Relaxed surfaces of PbInSi4Nb12C6 (P-6)

Miller indices refer to the conventional cell with roughly a = 5.6 Å, c = 13.1 Å. A slab's termination, or an adsorbate's site, needn't be the most stable one. Unless it was free, the lattice is the bulk crystal's, which may come from another functional.

A (0001) slab (6 C, 1 In, 12 Nb, 1 Pb and 4 Si atoms), relaxed in r2SCAN with the first 9 atoms held:
24
Lattice="5.5957 0 0 -2.7978 4.846 0 0 0 27.7757" pbc="T T F"
Nb 0 0 11.997
Nb 2.798 1.615 12.015
Nb 0 3.231 11.997
Si 1.867 0.006 13.888
Si 4.657 1.614 13.888
Si 1.87 3.226 13.888
Nb 0 0 15.779
Nb 2.798 1.615 15.761
Nb 0 3.231 15.779
Pb 0 0 7.13
In 0 3.231 7.307
Nb 1.875 0.021 9.664
Nb 4.639 1.613 9.664
Nb 1.879 3.211 9.664
C 0.903 1.612 10.783
C -1.853 3.258 10.783
C 0.95 4.822 10.783
C 3.709 0.038 17.007
C 0.976 1.615 17.007
C 3.708 3.193 17.007
Nb 1.877 0.021 18.143
Nb 4.639 1.615 18.143
Nb 1.878 3.21 18.143
Si 2.798 1.615 19.931

A (11-20) slab (24 C, 4 In, 48 Nb, 4 Pb and 16 Si atoms), relaxed in r2SCAN with the first 48 atoms held:
96
Lattice="9.692 0 0 0 12.9957 0 0 0 26.9101" pbc="T T F"
Pb 0 0 11.127
In 3.231 0 11.127
Si 6.461 0 11.127
Nb 0 4.607 11.127
Nb 3.231 4.607 11.127
Nb 6.461 4.625 11.127
Nb 0 8.389 11.127
Nb 3.231 8.389 11.127
Nb 6.461 8.371 11.127
C 1.619 3.409 12.034
C 1.619 9.587 12.034
C 4.823 3.409 12.069
C 8.097 3.409 12.074
C 4.823 9.587 12.069
C 8.097 9.587 12.074
Nb 6.464 2.254 12.931
Nb 6.464 10.742 12.931
Nb 0.051 2.254 13.025
Nb 3.177 2.254 13.019
Si 0.006 6.498 12.994
Si 3.226 6.498 12.996
Si 6.46 6.498 12.986
Nb 0.051 10.742 13.025
Nb 3.177 10.742 13.019
Si 1.615 0 13.924
Pb 4.846 0 13.924
In 8.077 0 13.924
Nb 1.615 4.625 13.924
Nb 4.846 4.607 13.924
Nb 8.077 4.607 13.924
Nb 1.615 8.371 13.924
Nb 4.846 8.389 13.924
Nb 8.077 8.389 13.924
C 6.465 3.409 14.832
C 6.465 9.587 14.832
C 3.251 3.409 14.872
C 9.669 3.409 14.867
C 3.251 9.587 14.872
C 9.669 9.587 14.867
Nb 1.618 2.254 15.729
Nb 1.618 10.742 15.729
Nb 4.897 2.254 15.823
Nb 8.023 2.254 15.817
Si 1.614 6.498 15.784
Si 4.852 6.498 15.792
Si 8.072 6.498 15.794
Nb 4.897 10.742 15.823
Nb 8.023 10.742 15.817
Si 3.5 6.498 7.635
Si 6.197 6.498 7.627
Si 9.678 6.498 7.649
Nb 4.853 4.434 8.495
Nb 8.05 4.631 8.497
Nb 1.645 4.654 8.483
Nb 1.645 8.342 8.483
Nb 8.05 8.365 8.497
Nb 4.853 8.561 8.495
C 3.226 3.278 9.235
C 6.483 3.271 9.221
C 9.678 3.361 9.199
C 9.678 9.635 9.199
C 3.226 9.718 9.235
C 6.483 9.725 9.221
Si 4.852 6.498 10.07
Nb 1.606 2.319 10.204
Si 1.613 6.498 10.203
Si 8.078 6.498 10.205
Nb 1.606 10.677 10.204
Nb 4.887 2.216 10.301
Nb 8.054 2.276 10.256
Nb 8.054 10.72 10.256
Nb 4.887 10.78 10.301
In 3.265 0 16.678
Si 6.414 0 16.747
Pb 9.646 0 16.661
Nb 3.239 4.548 16.694
Nb 9.679 4.547 16.69
Nb 6.464 4.552 16.703
Nb 3.239 8.448 16.694
Nb 6.464 8.444 16.703
Nb 9.679 8.449 16.69
C 4.843 3.439 17.739
C 8.078 3.44 17.742
C 1.617 3.477 17.708
C 1.617 9.519 17.708
C 4.843 9.557 17.739
C 8.078 9.556 17.742
Nb 6.457 2.113 18.32
Nb 6.457 10.883 18.32
Nb 0.056 2.205 18.399
Nb 3.175 2.204 18.399
Nb 0.056 10.791 18.399
Nb 3.175 10.791 18.399
Si 1.599 0 19.239
In 8.168 0 19.644
Pb 4.755 0 19.675

A (11-21) slab (24 C, 4 In, 48 Nb, 4 Pb and 16 Si atoms), relaxed in r2SCAN with the first 39 atoms held:
96
Lattice="9.692 0 0 4.846 13.2934 0 0 0 26.652" pbc="T T F"
C 1.619 1.963 11.28
C 4.823 1.956 11.314
C 8.097 1.955 11.319
Nb 3.231 7.023 11.441
Nb 6.461 7.006 11.437
Nb 9.692 7.023 11.441
Nb 6.464 0.646 11.914
Nb 3.177 0.628 12
Nb 9.743 0.626 12.005
Si 6.461 11.527 12.411
Pb 9.692 11.527 12.411
In 12.923 11.527 12.411
C 4.823 7.996 12.614
C 8.097 7.995 12.62
C 11.311 8.004 12.581
Si 3.226 4.781 12.871
Si 6.46 4.783 12.86
Si 9.698 4.782 12.868
Nb 4.846 2.737 13.38
Nb 8.077 2.737 13.38
Nb 1.615 2.755 13.384
Nb 6.464 8.943 13.701
Nb 9.743 8.924 13.792
Nb 12.869 8.925 13.786
C 6.465 1.375 14.015
C 9.669 1.367 14.049
C 3.251 1.366 14.055
Nb 4.846 6.434 14.176
Nb 8.077 6.434 14.176
Nb 11.307 6.417 14.172
Nb 1.618 0.057 14.649
Nb 4.897 0.038 14.74
Nb 8.023 0.039 14.735
Pb 4.846 10.938 15.146
In 8.077 10.938 15.146
Si 11.307 10.938 15.146
C 6.465 7.415 15.316
C 9.669 7.407 15.349
C 3.251 7.406 15.355
Si 3.259 5.905 7.566
Si 6.503 5.909 7.56
Si 9.632 5.91 7.559
Nb 1.613 3.904 8.079
Nb 4.853 3.882 8.08
Nb 8.08 3.854 8.076
C 3.234 2.493 8.533
C 6.465 2.485 8.535
C 9.7 2.482 8.534
Nb 11.301 7.54 8.826
Nb 4.856 7.567 8.845
Nb 8.075 7.603 8.852
Nb 4.879 1.232 9.311
Nb 8.052 1.216 9.314
Nb 1.622 1.257 9.274
Pb 4.755 11.985 9.391
In 8.196 12.006 9.451
Si 11.314 12.313 9.665
C 3.236 8.631 9.818
C 6.457 8.65 9.824
C 9.693 8.653 9.819
Si 4.847 5.379 10.129
Si 8.08 5.384 10.107
Si 11.305 5.38 10.13
Nb 3.232 3.353 10.687
Nb 6.464 3.371 10.68
Nb 9.692 3.353 10.68
Nb 11.314 9.518 10.926
Nb 4.877 9.508 11.023
Nb 8.037 9.51 11.028
Si 1.608 4.173 15.718
Si 4.906 4.177 15.738
Si 8.025 4.179 15.737
Nb 3.257 2.097 16.079
Nb 6.468 2.064 16.097
Nb 9.669 2.091 16.077
Nb 11.311 8.495 16.44
Nb 4.897 8.411 16.493
Nb 8.047 8.433 16.502
C 4.864 0.771 16.861
C 8.072 0.779 16.876
C 1.628 0.856 16.858
Nb 3.235 5.929 16.852
Nb 9.684 5.933 16.859
Nb 6.467 5.983 16.938
Nb 11.321 12.635 17.137
Nb 4.906 12.783 17.247
Nb 8.039 12.778 17.249
Si 6.495 10.613 17.908
C 4.807 6.837 18.127
C 8.089 6.84 18.14
C 11.3 6.824 18.058
In 13.141 10.517 18.444
Pb 9.55 10.573 18.63
Nb 6.431 8.211 18.794
Nb 3.205 7.771 19.01
Nb 9.698 7.808 18.98
